Relaxed surfaces of BNiPd5 (Cm)

Miller indices refer to the conventional cell with roughly a = 4.9 Å, b = 8.4 Å, c = 4.9 Å, beta = 109.5°. A slab's termination, or an adsorbate's site, needn't be the most stable one. Unless it was free, the lattice is the bulk crystal's, which may come from another functional.

A (001) slab (12 B, 12 Ni and 60 Pd atoms), relaxed in r2SCAN with the first 28 atoms held:
84
Lattice="4.8773 0 0 -0.0142 16.9051 0 0 0 25.8327" pbc="T T F"
Pd 2.559 1.183 11.739
Pd 0.131 2.598 11.74
Pd 2.585 3.963 11.732
Pd 0.115 5.408 11.741
Pd 2.568 6.825 11.741
Pd 0.145 8.187 11.735
Pd 2.551 9.636 11.739
Pd 0.124 11.051 11.74
Pd 2.578 12.415 11.732
Pd 0.108 13.86 11.741
Pd 2.561 15.277 11.741
Pd 0.138 16.64 11.735
B 4.197 1.174 12.961
B 1.755 5.4 12.962
B 4.19 9.626 12.961
B 1.748 13.853 12.962
Pd 1.029 1.119 14.09
Ni 3.387 2.581 14.101
Pd 0.952 3.891 14.09
Pd 3.463 5.344 14.091
Ni 0.937 6.813 14.091
Pd 3.383 8.118 14.089
Pd 1.022 9.572 14.09
Ni 3.38 11.034 14.101
Pd 0.944 12.343 14.09
Pd 3.456 13.797 14.091
Ni 0.93 15.266 14.091
Pd 3.376 16.57 14.089
Pd 0.991 1.179 7.136
Pd 0.917 3.957 7.136
Pd 3.425 5.406 7.136
Pd 3.352 8.183 7.137
Pd 0.984 9.632 7.136
Pd 0.91 12.41 7.136
Pd 3.418 13.858 7.136
Pd 3.345 16.635 7.137
Pd 3.443 2.482 7.221
Pd 1 6.709 7.222
Pd 3.436 10.935 7.221
Pd 0.993 15.161 7.222
B 2.566 3.998 8.306
B 0.124 8.225 8.307
B 2.559 12.451 8.306
B 0.117 16.678 8.307
Ni 4.186 1.194 9.475
Pd 1.729 2.541 9.502
Pd 4.247 3.996 9.502
Ni 1.749 5.418 9.478
Pd 4.166 6.767 9.503
Pd 1.803 8.221 9.504
Ni 4.179 9.647 9.475
Pd 1.722 10.994 9.502
Pd 4.239 12.448 9.502
Ni 1.742 13.871 9.478
Pd 4.159 15.219 9.503
Pd 1.796 16.674 9.504
Pd 4.229 1.115 16.31
Pd 1.774 2.537 16.344
Pd 4.225 3.953 16.343
Pd 1.789 5.34 16.311
Pd 4.209 6.765 16.344
Pd 1.78 8.177 16.343
Pd 4.222 9.568 16.31
Pd 1.767 10.99 16.344
Pd 4.218 12.405 16.343
Pd 1.782 13.792 16.311
Pd 4.201 15.217 16.344
Pd 1.773 16.63 16.343
B 3.423 2.512 17.601
B 0.98 6.733 17.599
B 3.416 10.964 17.601
B 0.973 15.186 17.599
Ni 2.526 4.06 18.48
Ni 0.089 8.283 18.483
Ni 2.519 12.512 18.48
Ni 0.082 16.736 18.483
Pd 2.568 1.064 18.725
Pd 0.227 2.531 18.725
Pd 0.119 5.292 18.726
Pd 2.659 6.759 18.726
Pd 2.561 9.517 18.725
Pd 0.22 10.984 18.725
Pd 0.112 13.744 18.726
Pd 2.652 15.211 18.726

A (010) slab (12 B, 12 Ni and 60 Pd atoms), relaxed in r2SCAN:
84
Lattice="7.9068 0 0 -0.0811 11.3389 0 0 0 25.6323" pbc="T T F"
Pd 4.352 1.514 7.129
Pd 0.362 4.344 7.132
Pd 4.312 7.184 7.129
Pd 0.322 10.014 7.132
Pd 7.443 1.668 7.26
Pd 3.488 4.499 7.253
Pd 7.403 7.338 7.26
Pd 3.448 10.168 7.253
B 7.899 0.085 8.473
Pd 1.886 2.604 8.521
B 3.917 2.917 8.47
Pd 5.825 5.443 8.526
B 7.858 5.755 8.473
Pd 1.846 8.273 8.521
B 3.877 8.586 8.47
Pd 5.785 11.113 8.526
Ni 1.967 0.029 8.801
Ni 5.901 2.868 8.804
Ni 1.926 5.698 8.801
Ni 5.86 8.537 8.804
Pd 3.972 1.352 9.95
Pd 3.932 7.021 9.95
Pd -0.005 4.186 9.954
Pd -0.046 9.856 9.954
Pd 7.839 1.392 10.07
Pd 3.87 4.223 10.068
Pd 7.799 7.061 10.07
Pd 3.83 9.893 10.068
Pd 1.978 0.016 11.404
Pd 1.933 2.74 11.376
Pd 5.911 2.845 11.408
Pd 5.865 5.571 11.382
Pd 1.937 5.686 11.403
Pd 1.892 8.409 11.376
Pd 5.87 8.515 11.408
Pd 5.824 11.241 11.382
Ni 0.039 1.346 12.817
B 5.978 1.342 12.817
Pd 3.917 1.393 12.816
B 2.003 4.178 12.813
Ni 3.972 4.169 12.819
Pd 7.851 4.224 12.817
Ni -0.002 7.015 12.817
B 5.937 7.012 12.817
Pd 3.877 7.062 12.816
B 1.963 9.848 12.813
Ni 3.932 9.839 12.819
Pd 7.811 9.893 12.817
Pd 1.981 0.012 14.221
Pd 5.914 2.846 14.227
Pd 1.941 5.681 14.221
Pd 5.873 8.515 14.227
Pd 1.933 2.74 14.253
Pd 5.866 5.574 14.254
Pd 1.893 8.409 14.253
Pd 5.826 11.243 14.254
Pd 7.845 1.392 15.567
Pd 3.87 4.226 15.565
Pd 7.804 7.061 15.567
Pd 3.829 9.896 15.565
Pd 3.971 1.355 15.683
Pd -0.002 4.192 15.682
Pd 3.93 7.024 15.683
Pd -0.043 9.861 15.682
Ni 1.964 0.036 16.825
Ni 5.895 2.876 16.829
Ni 1.923 5.705 16.825
Ni 5.855 8.546 16.83
Pd 1.889 2.613 17.11
Pd 5.818 5.447 17.112
Pd 1.848 8.283 17.11
Pd 5.777 11.116 17.112
B 7.888 0.088 17.167
B 3.917 2.921 17.166
B 7.847 5.757 17.167
B 3.877 8.591 17.166
Pd 7.445 1.677 18.373
Pd 3.467 4.513 18.371
Pd 7.404 7.346 18.373
Pd 3.427 10.182 18.371
Pd 4.343 1.519 18.508
Pd 0.371 4.352 18.504
Pd 4.303 7.188 18.508
Pd 0.331 10.021 18.504

A (11-1) slab (8 B, 8 Ni and 40 Pd atoms), relaxed in r2SCAN with the first 20 atoms held:
56
Lattice="4.8773 0 0 1.5502 10.8401 0 0 0 27.4508" pbc="T T F"
Pd 4.886 0.088 11.949
Pd 4.059 2.712 11.912
Pd 3.222 5.508 11.949
Pd 2.395 8.132 11.912
B 4.862 4.47 12.591
B 3.199 9.89 12.591
Pd 2.461 0.841 13.15
Pd 1.694 3.484 13.144
Pd 5.675 6.261 13.15
Pd 4.907 8.904 13.144
Pd 4.916 1.57 14.301
Pd 3.253 6.99 14.301
Ni 4.044 4.264 14.388
Ni 2.381 9.684 14.388
Pd 2.445 2.336 15.53
Pd 1.613 4.959 15.492
Pd 5.659 7.756 15.53
Pd 4.827 10.379 15.492
B 4.084 1.296 16.171
B 2.42 6.716 16.171
Pd 3.291 2.378 7.184
Pd 1.627 7.798 7.184
Ni 2.232 5.25 7.554
Ni 5.445 10.67 7.554
Pd 1.479 0.441 8.245
Pd 4.693 5.861 8.245
Pd 0.741 3.251 8.286
Pd 3.955 8.671 8.286
B 2.341 2.184 8.949
B 5.555 7.604 8.949
Pd 4.096 1.247 9.616
Pd 3.206 3.971 9.574
Pd 2.432 6.667 9.616
Pd 1.543 9.391 9.574
Pd 0.782 4.741 10.693
Pd 3.996 10.161 10.693
Ni 1.613 2.008 10.787
Ni 4.827 7.428 10.787
Pd 0.917 0.307 16.729
Pd 4.889 3.075 16.746
Pd 4.131 5.727 16.729
Pd 3.226 8.495 16.746
Pd 2.466 3.822 17.85
Pd 5.68 9.242 17.85
Ni 3.291 1.004 17.972
Ni 1.628 6.424 17.972
Pd 0.89 1.752 19.092
Pd 4.104 7.172 19.092
Pd 4.893 4.546 19.155
Pd 3.23 9.966 19.155
B 1.649 3.518 19.744
B 4.863 8.938 19.744
Pd 3.347 2.501 20.156
Pd 2.483 5.293 20.245
Pd 1.683 7.921 20.156
Pd 5.697 10.713 20.245

A (13-1) slab (12 B, 12 Ni and 60 Pd atoms, net moment 0.8 μB), relaxed in r2SCAN with the first 30 atoms held:
84
Lattice="7.4086 0 0 2.1038 11.1423 0 0 0 28.0393" pbc="T T F"
B 1.119 1.263 11.726
B 2.171 6.834 11.726
Pd 4.226 0.687 12.876
Pd 6.869 1.553 12.925
Pd 2.158 2.536 12.949
Pd 4.777 3.383 12.895
Ni 7.477 4.344 12.871
Pd 2.667 5.24 12.907
Pd 5.277 6.258 12.876
Pd 7.921 7.124 12.925
Pd 3.21 8.107 12.949
Pd 5.829 8.954 12.895
Ni 8.529 9.915 12.871
Pd 3.719 10.811 12.907
B 5.894 4.673 14.02
B 6.946 10.244 14.02
Pd 5.883 0.374 15.243
Pd 1.092 1.225 15.186
Ni 3.789 2.171 15.161
Pd 6.39 3.079 15.199
Pd 1.593 4.1 15.172
Pd 4.238 4.967 15.219
Pd 6.935 5.945 15.243
Pd 2.144 6.796 15.186
Ni 4.841 7.742 15.161
Pd 7.441 8.65 15.199
Pd 2.645 9.671 15.172
Pd 5.289 10.539 15.219
B 2.209 2.513 16.313
B 3.261 8.084 16.313
Pd 3.846 2.178 8.181
Pd 4.325 5.014 8.242
Pd 2.603 9.322 8.205
B 0.174 0.068 8.3
Pd 5.639 0.093 8.295
Pd 1.656 4.177 8.33
Pd 4.815 7.691 8.254
Pd 5.046 10.626 8.336
Pd 1.259 1.626 8.394
Pd 6.955 5.901 8.35
Pd 2.185 6.751 8.413
Ni 6.555 3.288 8.485
Ni 7.494 8.509 8.472
B 4.802 3.443 9.423
B 5.817 9.048 9.388
Ni 3.723 6.509 10.518
Pd 2.139 11.141 10.479
Ni 2.721 0.999 10.573
Pd 5.31 1.826 10.58
Pd 3.16 3.729 10.612
Pd 8.44 5.574 10.612
Pd 6.316 7.42 10.619
Pd 8.959 8.427 10.605
Pd 4.181 9.254 10.635
Pd 7.928 2.913 10.659
Pd 5.829 4.724 10.679
Pd 6.857 10.262 10.677
Ni 7.411 0.03 17.391
Pd 6.452 7.452 17.437
Pd 2.752 0.943 17.467
Pd 5.321 1.901 17.508
Pd 3.265 3.817 17.474
Pd 5.953 4.616 17.492
Ni 1.223 5.608 17.479
Pd 3.831 6.529 17.504
Pd 4.366 9.41 17.536
Pd 6.992 10.2 17.474
Pd 0.57 2.675 17.604
Pd 1.661 8.385 17.563
B 5.927 0.341 18.739
B 7.05 5.905 18.679
Pd 1.24 0.17 19.612
Ni 4.75 3.597 19.598
Ni 6.153 8.717 19.612
Pd 2.829 5.313 19.723
B 4.68 9.868 19.674
Pd 4.026 0.31 19.837
Pd 2.404 2.622 19.76
Pd 7.615 4.31 19.804
Pd 3.449 8.222 19.813
Pd 5.415 6.216 19.853
Pd 8.209 7.112 19.854
Pd 8.495 9.858 19.876
Pd 6.518 1.785 20.037
